Relaxed structures from a DFT study of an O vacancy near the interface of amorphous HfO2 on monolayer WS2

They can include metastable forms and reference structures, such as a clean host or a free molecule. Learned potentials proposed many of the starting structures, and made any amorphous part.

A periodic cell (H8Hf46O95S32W16), relaxed in r2SCAN+rVV10:
197
Lattice="12.6808 0 0 0 10.9819 0 0 0 19.6542" pbc="T T T"
S 7.652 1.461 1.309
S 1.354 1.467 1.531
S 4.514 1.47 1.533
S 2.932 4.201 1.546
S 6.12 4.199 1.519
S 9.288 4.185 1.523
S 12.45 4.183 1.533
S 1.364 6.942 1.508
S 10.879 6.932 1.467
S 4.509 6.98 1.521
S 7.698 6.977 1.469
S 2.953 9.716 1.509
S 6.106 9.749 1.524
S 12.497 9.706 1.488
S 9.319 9.768 1.509
S 10.855 1.448 1.577
W 9.269 6.068 3.043
W 7.701 8.804 3.032
W 10.937 8.758 3.032
W 2.923 0.545 3.097
W 12.487 0.508 3.094
W 6.199 0.628 3.071
W 9.094 0.675 3.064
W 7.696 3.167 3.055
W 1.353 3.289 3.116
W 4.527 3.3 3.09
W 10.864 3.295 3.114
W 2.95 6.038 3.088
W 12.449 6.032 3.071
W 6.129 6.077 3.053
W 1.377 8.777 3.064
W 4.52 8.803 3.079
S 9.305 9.727 4.534
S 4.541 1.465 4.643
S 6.146 4.221 4.606
S 9.242 4.222 4.634
S 1.366 6.948 4.637
S 4.552 6.966 4.634
S 7.707 6.999 4.602
S 10.848 6.953 4.61
S 2.948 9.69 4.649
S 6.137 9.731 4.627
S 12.484 9.661 4.622
S 10.812 1.43 4.675
S 1.342 1.451 4.67
S 2.963 4.218 4.671
S 12.443 4.224 4.664
S 7.646 1.511 4.801
H 8.917 10.307 6.484
H 11.518 7.474 6.722
H 8.846 3.351 7.149
H 6.325 5.28 7.13
O 12.271 7.563 7.33
O 8.991 10.833 7.305
O 2.562 2.095 7.353
O 6.815 6.069 7.404
O 11.779 10.725 7.381
Hf 10.611 1.281 7.51
O 11.942 2.657 7.529
O 3.664 6.549 7.645
O 1.562 4.772 7.672
O 5.333 3.803 7.873
O 4.315 9.754 7.85
O 8.851 2.828 7.976
O 1.929 9.797 7.983
O 5.291 1.004 8.314
Hf 3.563 4.667 8.278
O 10.932 5.199 8.305
Hf 3.14 0.507 8.362
Hf 1.017 2.864 8.402
Hf -0.001 9.333 8.376
O 7.583 8.768 8.525
Hf 0.101 5.877 8.581
Hf 3.263 8.167 8.619
Hf 6.595 2.56 8.663
Hf 6.015 10.043 8.844
O 1.335 7.503 9.108
Hf 7.07 6.791 9.155
Hf 9.127 9.953 9.2
O 0.996 1.102 9.31
O 10.753 8.798 9.364
O 10.255 0.705 9.499
O 5.302 7.936 9.499
O 7.529 0.414 9.58
O 7.512 4.414 9.644
Hf 9.613 4.603 9.581
O 9.004 6.61 9.56
O 2.886 3.22 9.659
O 0.43 4.261 9.909
O 3.71 5.536 10.165
O 3.135 0.202 10.373
O 0.439 9.719 10.352
O 5.827 2.579 10.513
O 12.198 6.622 10.481
O 10.936 3.285 10.626
O 5.62 10.364 10.729
O 3.111 8.323 10.768
Hf 10.259 7.499 10.999
O 8.331 2.353 11.146
O 6.504 6.192 11.134
O 8.714 9.104 11.06
Hf 1.13 0.554 11.202
Hf 0.899 7.989 11.196
Hf 10.229 1.662 11.303
Hf 4.633 6.935 11.323
O 10.255 5.463 11.365
Hf 6.66 1.016 11.486
Hf 2.957 3.998 11.503
Hf 6.844 4.125 11.642
Hf 12.171 4.748 11.692
Hf 3.959 10.107 11.901
O 1.505 5.394 11.985
O 1.802 2.292 12.14
O 11.982 0.787 12.151
O 11.668 8.323 12.206
O 4.877 4.251 12.3
O 2.018 10.241 12.513
O 5.235 8.557 12.551
O 4.851 0.644 12.828
O 8.267 4.619 13.044
O 9.27 7.371 13.025
Hf 8.224 9.218 13.008
O 3.716 6.527 13.102
O 1.528 7.877 13.053
O 7.345 10.974 13.147
O 6.731 2.515 13.172
O 9.79 1.667 13.297
O 12.281 3.568 13.367
O 9.948 9.852 13.544
O 12.166 6.128 13.605
O 2.809 4.007 13.736
Hf 1.814 6.065 14.009
Hf 11.193 0.376 14.137
Hf 11.076 7.909 14.149
Hf 1.32 2.598 14.176
O 6.021 5.891 14.151
Hf 8.518 2.954 14.336
Hf 8.045 6.217 14.427
Hf 4.961 7.653 14.391
Hf 1.598 9.441 14.422
Hf 5.96 0.892 14.54
Hf 4.682 4.377 14.48
O 7.134 8.245 14.492
O 12.243 9.577 14.603
O 1.708 0.548 14.681
O 3.58 9.14 14.823
O 4.72 2.376 15.159
Hf 11.553 4.76 15.16
O 9.967 6.103 15.156
O 0.94 4.578 15.328
O 12.429 1.775 15.359
O 3.525 5.877 15.44
O 1.425 7.527 15.389
O 10.18 3.248 15.467
O 7.768 4.478 15.517
O 7.52 1.735 15.625
O 5.721 10.281 15.702
O 10.19 0.523 15.802
O 9.871 8.661 15.867
O 2.231 2.601 16.142
O 11.959 6.671 16.257
O 5.21 7.76 16.398
O 7.84 6.862 16.503
O 5.28 4.431 16.573
O 1.637 9.674 16.642
Hf 1.258 0.73 16.743
Hf 7.072 8.827 16.696
Hf 3.896 9.526 16.878
Hf 11.19 2.094 17.058
O 11.799 4.143 17.146
Hf 10.144 7.084 17.133
O 8.073 10.494 17.126
Hf 4.199 2.465 17.15
Hf 0.807 7.756 17.248
O 3.313 0.526 17.326
Hf 1.198 4.002 17.319
O 12.065 0.112 17.395
Hf 7.208 5.013 17.368
Hf 10.241 10.176 17.363
Hf 3.799 6.023 17.455
Hf 7.704 1.481 17.672
O 1.585 5.956 17.81
O 3.042 7.928 17.804
O 11.564 8.44 17.933
O 5.75 1.606 17.963
O 0.485 2.233 18.01
O 3.217 4.047 18.039
O 7.913 3.384 18.1
O 9.756 1.199 18.197
O 8.901 8.489 18.244
O 5.629 9.354 18.178
O 9.146 5.64 18.252
O 5.654 5.997 18.501
H 9.51 4.941 18.814
H 5.819 10.024 18.85
H 8.812 8.395 19.203
H 5.781 6.551 19.285

A periodic cell (H8Hf46O95S32W16, charge +2), relaxed in r2SCAN+rVV10:
197
Lattice="12.6808 0 0 0 10.9819 0 0 0 19.6542" pbc="T T T"
S 1.425 1.704 1.496
S 4.571 1.712 1.504
S 7.744 1.696 1.474
S 10.941 1.705 1.479
S 6.166 4.428 1.501
S 9.349 4.419 1.5
S 12.524 4.434 1.485
S 3.005 4.453 1.527
S 1.426 7.192 1.486
S 4.574 7.206 1.512
S 7.747 7.186 1.486
S 10.927 7.177 1.472
S 3.007 9.945 1.496
S 6.168 9.948 1.504
S 9.348 9.942 1.471
S 12.527 9.938 1.473
W 9.344 0.787 3.026
W 12.515 0.782 3.047
W 9.338 6.261 3.037
W 12.519 6.27 3.041
W 7.758 9.027 3.047
W 10.936 9.021 3.029
W 2.997 0.789 3.068
W 6.167 0.789 3.057
W 1.415 3.529 3.072
W 4.59 3.532 3.08
W 7.756 3.522 3.053
W 10.936 3.523 3.059
W 3.002 6.284 3.076
W 6.167 6.268 3.052
W 1.421 9.019 3.051
W 4.59 9.031 3.067
S 1.401 1.694 4.62
S 4.585 1.698 4.638
S 7.761 1.691 4.601
S 10.915 1.684 4.603
S 6.186 4.447 4.628
S 9.343 4.438 4.618
S 3.003 4.451 4.647
S 12.507 4.453 4.624
S 1.41 7.192 4.618
S 4.603 7.198 4.622
S 7.759 7.19 4.6
S 10.912 7.185 4.572
S 2.997 9.937 4.629
S 6.183 9.942 4.629
S 9.352 9.937 4.592
S 12.514 9.929 4.609
H 9.176 0.188 6.722
H 11.545 7.33 6.662
H 7.939 6.514 6.952
O 3.283 6.759 7.197
O 12.137 2.507 7.254
O 12.298 7.421 7.268
H 8.292 2.117 7.395
O 2.415 1.715 7.506
O 7.872 3.001 7.528
O 9.049 0.574 7.606
O 4.908 3.966 7.586
O 1.317 4.746 7.642
O 7.79 6.018 7.769
O 4.362 9.541 7.811
O 11.223 10.364 7.809
O 10.772 5.233 7.962
O 1.889 9.703 8.036
Hf 3.314 4.988 8.078
O 5.372 0.924 8.179
Hf 11.02 1.362 8.331
O 7.788 8.793 8.296
Hf 3.311 0.27 8.374
Hf 1.03 2.826 8.414
Hf 12.659 9.131 8.368
Hf 6.079 2.835 8.557
Hf 9.098 4.47 8.645
Hf 3.201 8.035 8.632
Hf 12.527 5.752 8.657
Hf 6.121 9.92 8.739
Hf 9.354 9.928 9.114
O 1.158 7.418 9.216
O 9.937 2.769 9.3
O 10.723 8.428 9.426
O 0.087 1.349 9.516
Hf 7.443 7.08 9.529
O 5.569 7.952 9.503
O 2.778 3.504 9.579
O 7.158 4.326 9.629
O 3.67 6.115 9.663
O 7.558 0.002 9.857
O 0.103 4.077 9.864
O 9.149 5.98 10.082
O 10.252 0.357 10.159
O 2.765 0.294 10.292
O 0.293 9.708 10.287
O 5.181 10.463 10.419
O 5.502 2.526 10.551
O 12.077 6.375 10.667
O 3.086 8.34 10.785
O 8.509 8.587 10.822
Hf 10.281 7.355 11.071
Hf 0.826 0.504 11.215
Hf 0.833 8.027 11.25
Hf 6.445 0.907 11.32
O 6.665 6.347 11.299
Hf 4.664 6.835 11.286
Hf 9.969 1.985 11.375
O 7.968 2.345 11.424
Hf 3.079 3.623 11.538
Hf 6.76 4.172 11.629
O 10.566 3.809 11.653
Hf 12.336 4.587 11.835
O 4.771 4.722 11.752
Hf 3.779 10.063 11.803
O 1.745 5.037 12.029
O 1.863 2.068 12.187
O 11.653 8.317 12.212
O 11.887 0.928 12.298
O 5.26 8.633 12.433
O 1.768 10.011 12.416
O 4.76 0.587 12.753
Hf 8.095 9.126 12.82
O 8.247 4.612 13.028
O 9.27 7.274 12.996
O 7.241 10.934 12.98
O 3.753 6.672 13.118
O 1.406 7.604 13.07
O 9.6 1.537 13.329
O 6.277 2.912 13.443
O 11.896 5.945 13.42
O 9.803 9.746 13.447
O 12.505 3.429 13.512
O 3.169 3.714 13.775
Hf 2.089 5.885 14.043
Hf 11.061 0.256 14.075
Hf 1.456 2.421 14.248
O 5.987 5.84 14.157
Hf 11.034 7.798 14.156
Hf 8.466 2.947 14.275
Hf 5.042 7.71 14.302
Hf 8.023 6.155 14.404
O 7.188 8.199 14.404
Hf 1.548 9.257 14.403
Hf 5.892 0.769 14.475
O 12.193 9.482 14.575
O 1.773 0.364 14.707
Hf 4.989 4.1 14.701
O 3.558 9.084 14.767
Hf 11.594 4.645 15.077
O 9.919 5.964 15.177
O 1.052 4.487 15.33
O 12.456 1.587 15.373
O 4.702 2.083 15.406
O 10.149 3.181 15.387
O 1.573 7.34 15.387
O 7.49 1.627 15.502
O 7.654 4.401 15.525
O 3.61 5.641 15.49
O 5.755 10.15 15.591
O 10.161 0.44 15.815
O 9.87 8.579 15.857
O 11.963 6.67 16.035
O 2.232 2.413 16.229
O 5.22 7.721 16.333
O 7.818 6.801 16.495
O 1.596 9.498 16.627
O 5.306 4.22 16.742
Hf 7.064 8.758 16.654
Hf 1.211 0.558 16.752
Hf 3.858 9.344 16.853
Hf 11.185 1.991 17.012
O 11.8 4.065 17.081
Hf 10.154 6.972 17.079
O 8.063 10.404 17.147
Hf 0.81 7.596 17.205
Hf 4.178 2.198 17.332
Hf 1.191 3.856 17.321
O 3.268 0.325 17.447
Hf 7.214 4.956 17.403
Hf 10.22 10.074 17.358
O 12.031 10.949 17.435
Hf 7.738 1.423 17.512
Hf 3.762 5.829 17.472
O 1.555 5.81 17.835
O 3.062 7.764 17.812
O 11.598 8.23 17.928
O 0.414 2.109 18.011
O 5.829 1.371 18.057
O 7.885 3.304 18.12
O 3.185 3.873 18.109
O 5.616 9.35 18.128
O 9.728 1.136 18.183
O 8.94 8.389 18.235
O 9.157 5.565 18.251
O 5.632 5.985 18.492
H 5.786 10.219 18.529
H 9.541 4.817 18.727
H 5.748 6.726 19.103
H 8.829 8.161 19.167

A periodic cell (H8Hf46O95S32W16, charge +2), relaxed in HSE06+D3(BJ):
197
Lattice="12.6808 0 0 0 10.9819 0 0 0 19.6542" pbc="T T T"
S 1.436 1.702 1.5
S 4.586 1.709 1.511
S 7.757 1.695 1.488
S 10.951 1.703 1.488
S 6.18 4.428 1.512
S 9.361 4.421 1.509
S 12.534 4.434 1.492
S 3.018 4.451 1.531
S 1.437 7.19 1.494
S 4.589 7.205 1.522
S 7.761 7.187 1.502
S 10.938 7.178 1.487
S 3.019 9.942 1.502
S 6.182 9.944 1.514
S 9.357 9.939 1.488
S 12.536 9.936 1.483
W 9.356 0.787 3.025
W 12.527 0.782 3.04
W 7.769 3.521 3.049
W 9.351 6.261 3.038
W 12.532 6.269 3.036
W 1.432 9.018 3.045
W 7.769 9.025 3.049
W 10.948 9.021 3.029
W 3.008 0.788 3.059
W 6.179 0.786 3.053
W 1.427 3.528 3.061
W 4.601 3.53 3.072
W 10.949 3.522 3.052
W 3.014 6.282 3.068
W 6.18 6.268 3.051
W 4.602 9.03 3.062
S 1.414 1.694 4.598
S 4.595 1.697 4.615
S 7.773 1.69 4.585
S 10.931 1.685 4.584
S 3.013 4.449 4.622
S 6.196 4.444 4.609
S 9.357 4.435 4.599
S 12.521 4.45 4.601
S 1.423 7.191 4.598
S 4.611 7.196 4.604
S 7.771 7.186 4.59
S 10.929 7.184 4.559
S 3.008 9.937 4.606
S 6.191 9.941 4.612
S 9.364 9.938 4.58
S 12.528 9.931 4.59
H 9.191 0.196 6.718
H 11.551 7.332 6.653
H 7.888 6.492 6.945
O 3.288 6.751 7.203
O 12.137 2.505 7.265
O 12.286 7.428 7.272
H 8.304 2.128 7.378
O 2.399 1.714 7.511
O 7.88 3.004 7.509
O 9.06 0.582 7.594
O 4.914 3.966 7.608
O 1.321 4.747 7.652
O 7.776 6.023 7.779
O 4.346 9.539 7.824
O 11.22 10.374 7.821
O 10.772 5.234 7.965
O 1.876 9.699 8.031
Hf 3.318 4.987 8.085
O 5.356 0.917 8.176
Hf 11.018 1.37 8.34
O 7.781 8.808 8.3
Hf 3.293 0.266 8.367
Hf 1.027 2.833 8.421
Hf 12.647 9.133 8.377
Hf 6.091 2.822 8.549
Hf 9.096 4.473 8.641
Hf 3.182 8.031 8.629
Hf 12.521 5.754 8.656
Hf 6.107 9.924 8.742
Hf 9.345 9.942 9.111
O 1.141 7.427 9.221
O 9.931 2.776 9.305
O 10.711 8.445 9.434
O 0.085 1.361 9.528
Hf 7.441 7.098 9.527
O 5.572 7.958 9.505
O 2.774 3.508 9.586
O 7.185 4.283 9.633
O 3.657 6.124 9.663
O 7.55 0.009 9.844
O 0.104 4.091 9.869
O 9.142 6 10.067
O 10.238 0.37 10.157
O 2.762 0.286 10.288
O 0.291 9.71 10.292
O 5.188 10.462 10.427
O 5.531 2.515 10.541
O 12.066 6.381 10.666
O 3.084 8.341 10.778
O 8.504 8.595 10.834
Hf 10.273 7.363 11.07
Hf 0.828 0.503 11.217
Hf 6.449 0.899 11.324
O 6.649 6.326 11.268
Hf 4.659 6.832 11.282
Hf 0.825 8.031 11.257
Hf 9.971 1.989 11.385
O 7.971 2.335 11.461
Hf 3.057 3.639 11.548
Hf 6.756 4.158 11.623
O 10.565 3.811 11.657
O 4.764 4.708 11.74
Hf 12.324 4.597 11.84
Hf 3.778 10.059 11.795
O 1.728 5.044 12.04
O 1.86 2.07 12.19
O 11.649 8.308 12.214
O 11.888 0.92 12.299
O 5.236 8.619 12.435
O 1.774 10.01 12.416
O 4.769 0.577 12.75
Hf 8.108 9.126 12.836
O 8.231 4.615 13.035
O 9.266 7.279 13
O 7.241 10.926 12.985
O 3.753 6.657 13.118
O 1.412 7.607 13.068
O 9.615 1.544 13.337
O 11.886 5.947 13.425
O 6.269 2.915 13.451
O 12.503 3.438 13.512
O 9.811 9.742 13.456
O 3.16 3.718 13.772
Hf 2.085 5.888 14.045
Hf 11.066 0.257 14.077
Hf 1.446 2.423 14.248
O 5.983 5.842 14.163
Hf 11.03 7.799 14.159
Hf 8.462 2.95 14.273
Hf 5.034 7.704 14.3
Hf 8.019 6.154 14.414
O 7.18 8.195 14.401
Hf 1.548 9.256 14.403
Hf 5.89 0.773 14.473
O 12.196 9.479 14.565
O 1.758 0.361 14.708
Hf 4.98 4.105 14.699
O 3.555 9.08 14.775
Hf 11.59 4.651 15.079
O 9.918 5.981 15.181
O 1.048 4.481 15.328
O 12.452 1.588 15.37
O 4.701 2.089 15.405
O 10.146 3.192 15.384
O 1.561 7.342 15.382
O 7.486 1.631 15.5
O 7.66 4.407 15.53
O 3.604 5.641 15.49
O 5.758 10.156 15.589
O 10.164 0.441 15.814
O 9.89 8.583 15.868
O 11.961 6.657 16.044
O 2.224 2.404 16.223
O 5.212 7.733 16.332
O 7.807 6.813 16.502
O 1.593 9.493 16.627
Hf 1.206 0.553 16.749
O 5.301 4.233 16.735
Hf 7.043 8.768 16.656
Hf 3.845 9.334 16.857
Hf 11.185 1.988 17.006
O 11.803 4.051 17.075
Hf 10.161 6.98 17.09
Hf 0.812 7.584 17.206
O 8.057 10.404 17.154
Hf 4.17 2.187 17.326
Hf 1.186 3.847 17.316
O 3.257 0.323 17.444
Hf 7.21 4.959 17.407
Hf 10.211 10.084 17.356
O 12.022 10.951 17.436
Hf 7.73 1.427 17.51
Hf 3.753 5.814 17.474
O 1.558 5.796 17.833
O 3.051 7.752 17.809
O 11.614 8.207 17.94
O 0.413 2.102 18.003
O 5.821 1.37 18.051
O 7.863 3.304 18.122
O 3.18 3.861 18.099
O 5.602 9.366 18.127
O 9.719 1.143 18.171
O 9.152 5.566 18.249
O 8.961 8.4 18.245
O 5.618 5.969 18.499
H 5.765 10.24 18.509
H 9.525 4.835 18.749
H 5.722 6.67 19.151
H 8.849 8.193 19.176

A periodic cell (H8Hf46O95S32W16, charge +1, net moment 1 μB), relaxed in HSE06+D3(BJ):
197
Lattice="12.6808 0 0 0 10.9819 0 0 0 19.6542" pbc="T T T"
S 1.315 1.422 1.539
S 4.469 1.426 1.538
S 7.642 1.422 1.519
S 10.833 1.43 1.548
S 6.057 4.16 1.529
S 9.249 4.151 1.531
S 12.418 4.154 1.532
S 1.321 6.908 1.519
S 4.465 6.928 1.549
S 7.644 6.91 1.508
S 10.831 6.897 1.5
S 2.907 9.672 1.526
S 6.056 9.67 1.539
S 9.241 9.677 1.523
S 12.427 9.671 1.5
S 2.892 4.16 1.553
W 10.843 8.735 3.038
W 2.892 0.509 3.094
W 6.062 0.511 3.084
W 9.229 0.515 3.072
W 12.415 0.497 3.084
W 1.312 3.246 3.102
W 4.482 3.251 3.093
W 7.649 3.253 3.069
W 10.831 3.259 3.095
W 2.896 5.996 3.089
W 6.066 5.999 3.072
W 9.233 5.997 3.055
W 12.416 5.995 3.067
W 1.32 8.74 3.062
W 7.644 8.738 3.058
W 4.482 8.752 3.089
S 1.299 1.408 4.641
S 4.481 1.421 4.644
S 7.644 1.429 4.628
S 10.808 1.414 4.636
S 2.905 4.171 4.649
S 6.074 4.175 4.625
S 9.229 4.18 4.625
S 12.412 4.185 4.639
S 1.314 6.916 4.625
S 4.49 6.915 4.631
S 7.656 6.918 4.608
S 10.814 6.913 4.591
S 9.248 9.63 4.569
S 12.417 9.633 4.6
S 2.89 9.652 4.634
S 6.077 9.657 4.636
H 9.057 10.149 6.636
H 11.329 7.462 6.907
H 8.917 3.393 7.161
O 2.51 2.053 7.281
H 6.274 5.338 7.332
O 11.856 10.701 7.314
O 9.108 10.793 7.349
O 12.01 2.615 7.418
O 12.175 7.544 7.355
O 6.74 6.181 7.453
Hf 10.686 1.233 7.574
O 1.582 4.774 7.655
O 3.645 6.593 7.663
O 5.323 3.85 7.841
O 8.87 2.808 7.931
O 4.314 9.782 7.855
O 1.916 9.791 7.97
Hf 3.113 0.517 8.345
O 5.234 1.055 8.281
Hf 3.579 4.711 8.312
Hf 1.036 2.865 8.376
O 10.946 5.104 8.351
Hf 12.663 9.312 8.405
Hf 0.089 5.849 8.587
Hf 3.248 8.208 8.634
O 7.576 8.885 8.554
Hf 6.589 2.582 8.673
Hf 5.995 10.141 8.873
O 1.298 7.524 9.081
Hf 7.113 6.901 9.192
O 1.036 1.119 9.321
O 7.532 0.587 9.379
O 10.726 8.849 9.406
Hf 9.108 10.043 9.368
O 10.39 0.724 9.492
O 9.042 6.542 9.519
O 5.299 8.021 9.548
O 2.923 3.219 9.632
O 7.475 4.447 9.593
Hf 9.598 4.508 9.632
O 0.494 4.271 9.897
O 3.73 5.525 10.199
O 3.165 0.187 10.348
O 0.445 9.72 10.363
O 5.928 2.549 10.534
O 12.202 6.59 10.477
O 11.043 3.255 10.613
O 3.082 8.297 10.761
O 5.761 10.505 10.788
O 8.488 2.585 11.038
Hf 10.237 7.436 10.977
O 8.597 8.846 11.01
O 6.49 6.217 11.118
Hf 1.173 0.535 11.209
Hf 0.896 7.976 11.195
Hf 10.299 1.634 11.326
Hf 4.621 6.97 11.324
Hf 7.012 1.061 11.449
O 10.259 5.411 11.383
Hf 2.975 3.98 11.505
Hf 6.845 4.155 11.605
Hf 12.193 4.717 11.673
Hf 4.028 10.168 11.884
O 1.52 5.381 11.992
O 1.82 2.288 12.134
O 12.03 0.788 12.188
O 11.661 8.286 12.174
O 4.902 4.217 12.33
O 5.224 8.576 12.546
O 2.067 10.223 12.502
Hf 8.224 9.22 12.945
O 4.655 0.63 12.999
O 9.284 7.369 13.042
O 1.536 7.864 13.047
O 6.845 2.443 13.081
O 8.219 4.655 13.062
O 3.756 6.516 13.135
O 7.239 10.906 13.169
O 9.777 1.661 13.284
O 12.308 3.576 13.374
O 9.947 9.852 13.497
O 2.808 4.011 13.727
O 12.191 6.138 13.656
Hf 1.807 6.059 14.006
Hf 11.19 0.362 14.132
Hf 11.078 7.923 14.095
Hf 1.335 2.589 14.166
O 6.033 5.922 14.208
Hf 8.544 2.994 14.309
Hf 8.065 6.241 14.449
Hf 4.991 7.688 14.386
Hf 1.609 9.435 14.404
Hf 5.933 0.881 14.482
Hf 4.665 4.433 14.485
O 7.164 8.263 14.476
O 12.252 9.589 14.552
O 1.72 0.528 14.683
O 3.563 9.087 14.861
O 4.798 2.454 15.172
Hf 11.579 4.762 15.187
O 10.006 6.139 15.169
O 0.958 4.55 15.336
O 12.452 1.752 15.354
O 1.357 7.522 15.386
O 10.204 3.248 15.454
O 7.815 4.5 15.545
O 3.489 5.867 15.472
O 7.54 1.767 15.566
O 5.728 10.274 15.675
O 10.201 0.521 15.807
O 9.955 8.677 15.871
O 2.272 2.577 16.13
O 11.992 6.532 16.426
O 5.227 7.78 16.415
O 7.852 6.905 16.522
O 5.292 4.485 16.611
Hf 1.288 0.708 16.731
Hf 7.054 8.867 16.661
O 1.648 9.656 16.653
Hf 3.885 9.493 16.876
Hf 11.231 2.068 17.046
Hf 4.237 2.432 17.135
Hf 10.18 7.092 17.134
O 11.837 4.065 17.162
O 8.087 10.497 17.157
O 3.338 0.516 17.328
Hf 1.234 3.966 17.311
Hf 0.833 7.712 17.261
Hf 10.27 10.166 17.349
O 12.076 0.113 17.414
Hf 7.212 5.041 17.372
Hf 7.753 1.525 17.54
Hf 3.81 5.983 17.468
O 1.643 5.908 17.85
O 3.052 7.903 17.829
O 5.807 1.541 17.948
O 11.612 8.443 17.943
O 0.55 2.197 18.021
O 3.254 3.988 18.056
O 9.753 1.24 18.193
O 7.838 3.405 18.167
O 5.63 9.468 18.171
O 9.179 5.635 18.253
O 8.973 8.503 18.268
O 5.665 6.027 18.549
H 5.798 10.355 18.515
H 9.555 4.866 18.687
H 5.82 6.71 19.205
H 8.883 8.387 19.215

A periodic cell (H8Hf46O95S32W16), relaxed in HSE06+D3(BJ):
197
Lattice="12.6808 0 0 0 10.9819 0 0 0 19.6542" pbc="T T T"
S 1.312 1.383 1.54
S 4.467 1.387 1.542
S 7.638 1.383 1.523
S 10.828 1.389 1.548
S 6.052 4.125 1.53
S 9.244 4.115 1.53
S 12.415 4.117 1.533
S 1.317 6.869 1.524
S 7.639 6.874 1.515
S 10.826 6.861 1.505
S 2.904 9.632 1.531
S 6.054 9.628 1.546
S 9.235 9.638 1.535
S 12.422 9.63 1.504
S 2.888 4.122 1.556
S 4.461 6.887 1.554
W 10.838 8.698 3.046
W 2.888 0.471 3.097
W 6.058 0.472 3.089
W 9.226 0.478 3.078
W 12.411 0.458 3.084
W 1.308 3.207 3.104
W 4.479 3.213 3.095
W 7.645 3.215 3.071
W 10.827 3.221 3.093
W 2.892 5.958 3.094
W 6.062 5.96 3.077
W 9.23 5.959 3.058
W 12.411 5.957 3.07
W 1.315 8.702 3.066
W 4.477 8.712 3.096
W 7.641 8.7 3.07
S 1.293 1.369 4.642
S 4.476 1.383 4.648
S 7.641 1.393 4.632
S 10.807 1.377 4.633
S 6.071 4.136 4.629
S 9.227 4.14 4.625
S 12.407 4.145 4.639
S 1.308 6.878 4.63
S 4.485 6.874 4.638
S 7.653 6.875 4.617
S 10.81 6.873 4.597
S 2.884 9.614 4.639
S 6.071 9.62 4.644
S 9.245 9.596 4.584
S 12.413 9.596 4.604
S 2.9 4.13 4.652
H 9.067 10.091 6.732
H 11.246 7.441 6.985
O 2.475 2.035 7.246
H 8.998 3.401 7.171
O 11.861 10.666 7.288
O 12.026 2.577 7.366
H 6.272 5.401 7.433
O 12.119 7.526 7.375
O 9.117 10.795 7.382
O 6.71 6.262 7.531
Hf 10.691 1.197 7.59
O 1.577 4.766 7.633
O 3.619 6.615 7.657
O 5.312 3.882 7.822
O 4.292 9.794 7.846
O 8.929 2.814 7.937
O 1.888 9.783 7.978
Hf 3.079 0.519 8.338
O 5.17 1.086 8.277
Hf 3.576 4.728 8.305
Hf 1.022 2.858 8.351
O 10.972 5.038 8.35
Hf 12.624 9.296 8.428
O 7.545 8.96 8.546
Hf 0.083 5.831 8.581
Hf 3.23 8.223 8.643
Hf 6.571 2.591 8.684
Hf 5.965 10.2 8.87
O 1.276 7.522 9.072
Hf 7.162 7.013 9.241
O 7.501 0.66 9.291
O 1.035 1.122 9.318
O 10.703 8.865 9.444
O 10.445 0.713 9.495
O 9.073 6.47 9.473
Hf 9.07 10.093 9.475
O 2.939 3.216 9.609
O 7.475 4.404 9.583
Hf 9.597 4.434 9.629
O 5.277 8.064 9.576
O 0.525 4.258 9.893
O 3.706 5.538 10.191
O 3.156 0.185 10.342
O 0.443 9.711 10.376
O 5.945 2.544 10.54
O 12.195 6.556 10.466
O 11.07 3.204 10.602
O 3.053 8.288 10.768
O 5.776 10.56 10.798
O 8.511 8.647 10.923
O 8.531 2.636 11.048
Hf 10.223 7.386 10.953
O 6.484 6.223 11.098
Hf 1.163 0.528 11.209
Hf 0.883 7.95 11.193
Hf 10.284 1.577 11.346
Hf 4.612 6.972 11.314
Hf 7.116 1.052 11.437
O 10.257 5.365 11.386
Hf 2.958 3.986 11.483
Hf 6.842 4.152 11.583
Hf 12.186 4.678 11.648
Hf 4.031 10.189 11.876
O 1.512 5.399 11.983
O 1.803 2.298 12.121
O 12.037 0.78 12.216
O 11.655 8.259 12.153
O 4.891 4.241 12.315
O 5.216 8.594 12.513
O 2.066 10.233 12.503
Hf 8.253 9.291 12.819
O 9.285 7.393 13.019
O 1.531 7.873 13.047
O 4.548 0.614 13.078
O 6.855 2.443 13.071
O 8.197 4.683 13.059
O 3.767 6.532 13.155
O 7.178 10.905 13.177
O 9.776 1.669 13.311
O 12.309 3.586 13.38
O 9.966 9.852 13.484
O 2.796 4.024 13.709
O 12.199 6.155 13.679
Hf 1.795 6.068 14.003
Hf 11.191 0.367 14.145
Hf 11.064 7.941 14.069
Hf 1.331 2.599 14.159
O 6.034 5.959 14.218
Hf 8.539 3.022 14.301
Hf 8.068 6.288 14.423
Hf 5.021 7.74 14.358
O 7.181 8.316 14.424
Hf 1.61 9.446 14.398
Hf 5.914 0.909 14.456
Hf 4.652 4.475 14.467
O 12.255 9.593 14.55
O 1.711 0.538 14.685
O 3.562 9.094 14.859
O 4.804 2.507 15.162
Hf 11.577 4.783 15.192
O 10.012 6.179 15.159
O 0.952 4.557 15.338
O 12.452 1.765 15.361
O 1.355 7.533 15.389
O 10.201 3.272 15.46
O 7.829 4.54 15.538
O 3.453 5.844 15.489
O 7.535 1.799 15.563
O 5.724 10.306 15.672
O 10.199 0.538 15.82
O 9.964 8.712 15.881
O 2.275 2.59 16.124
O 5.243 7.81 16.39
O 11.997 6.523 16.461
O 7.859 6.949 16.505
O 5.298 4.518 16.617
Hf 7.064 8.91 16.609
Hf 1.294 0.722 16.729
O 1.655 9.67 16.657
Hf 3.894 9.506 16.865
Hf 11.235 2.086 17.047
Hf 4.244 2.454 17.119
Hf 10.188 7.12 17.129
O 11.841 4.072 17.171
O 8.089 10.522 17.179
O 3.348 0.533 17.319
Hf 1.238 3.98 17.307
Hf 0.841 7.72 17.262
O 12.08 0.133 17.425
Hf 7.213 5.078 17.353
Hf 10.274 10.185 17.359
Hf 7.756 1.558 17.528
Hf 3.813 5.987 17.465
O 3.067 7.912 17.823
O 5.811 1.57 17.946
O 1.65 5.916 17.867
O 11.632 8.464 17.943
O 0.565 2.211 18.026
O 3.261 3.995 18.061
O 9.753 1.277 18.201
O 7.829 3.441 18.16
O 9.181 5.664 18.248
O 5.645 9.475 18.157
O 9.006 8.525 18.283
O 5.674 6.079 18.544
H 5.821 10.359 18.503
H 9.554 4.879 18.654
H 5.835 6.839 19.108
H 8.919 8.404 19.229
